Relaxed surfaces of Y2C (R-3m)

Miller indices refer to the conventional cell with roughly a = 3.6 Å, c = 18.0 Å. A slab's termination, or an adsorbate's site, needn't be the most stable one. Unless it was free, the lattice is the bulk crystal's, which may come from another functional.

A (0001) slab with N added as an adsorbate (6 C, 1 N and 12 Y atoms, net moment 4.5 μB), relaxed in RPBE with the first 9 atoms held:
19
Lattice="0 6.2537 0 -5.4159 3.1269 0 0 0 24.1025" pbc="T T F"
Y 0 0 6.388
Y -1.805 3.127 6.388
Y -3.611 6.254 6.388
C -3.611 2.085 7.676
C 0 2.085 7.676
C -1.805 5.211 7.676
Y -1.805 1.042 9.082
Y -3.611 4.169 9.082
Y 0 4.169 9.082
Y -3.611 2.085 12.542
Y 0 2.085 12.617
Y -1.805 5.211 12.617
C -1.812 1.046 13.845
C -3.611 4.162 13.845
C -5.409 7.3 13.845
Y -5.286 3.052 15.303
Y -1.936 3.052 15.303
Y -3.611 6.404 15.303
N -3.611 2.085 16.29

A (0001) slab with N added as an adsorbate (6 C, 1 N and 12 Y atoms, net moment 4.5 μB), relaxed in RPBE with the first 9 atoms held:
19
Lattice="0 6.2505 0 -5.4131 3.1253 0 0 0 24.0985" pbc="T T F"
Y 0 0 6.385
Y -1.804 3.125 6.385
Y -3.609 6.251 6.385
C -3.609 2.084 7.673
C 0 2.084 7.673
C -1.804 5.209 7.673
Y -1.804 1.042 9.08
Y -3.609 4.167 9.08
Y 0 4.167 9.08
Y 0 2.084 12.547
Y -3.609 2.084 12.621
Y -1.804 5.209 12.621
C -1.799 1.045 13.851
C -3.614 4.17 13.851
C 0 4.16 13.851
Y 0 0.149 15.308
Y -1.675 3.051 15.308
Y -3.738 6.176 15.308
N 0 2.084 16.295

A (0001) slab (2 C and 4 Y atoms, net moment 2.2 μB), relaxed in r2SCAN+rVV10:
6
Lattice="3.6087 0 0 -1.8044 3.1253 0 0 0 24.0866" pbc="T T F"
Y 0 0 7.667
C 0 2.084 8.981
Y 1.804 1.042 10.339
Y 0 2.084 13.747
C 1.804 1.042 15.106
Y 0 0 16.419

A (0001) slab with Y4 beyond the crystal's formula (4 C and 12 Y atoms, net moment 7.7 μB), relaxed in r2SCAN+rVV10:
16
Lattice="3.6087 0 0 0 6.2505 0 0 0 30.1904" pbc="T T F"
Y 0 0.365 7.599
Y 1.804 3.267 7.714
C 0 2.263 9.037
Y 1.804 1.261 10.408
Y 0 4.207 10.479
Y 0 2.085 13.755
Y 1.804 5.208 13.752
C 1.804 1.038 15.097
C 0 4.171 15.093
Y 0 0.001 16.439
Y 1.804 3.124 16.435
Y 1.804 1.001 19.711
Y 0 3.947 19.783
C 1.804 2.946 21.153
Y 0 1.942 22.476
Y 1.804 4.844 22.591
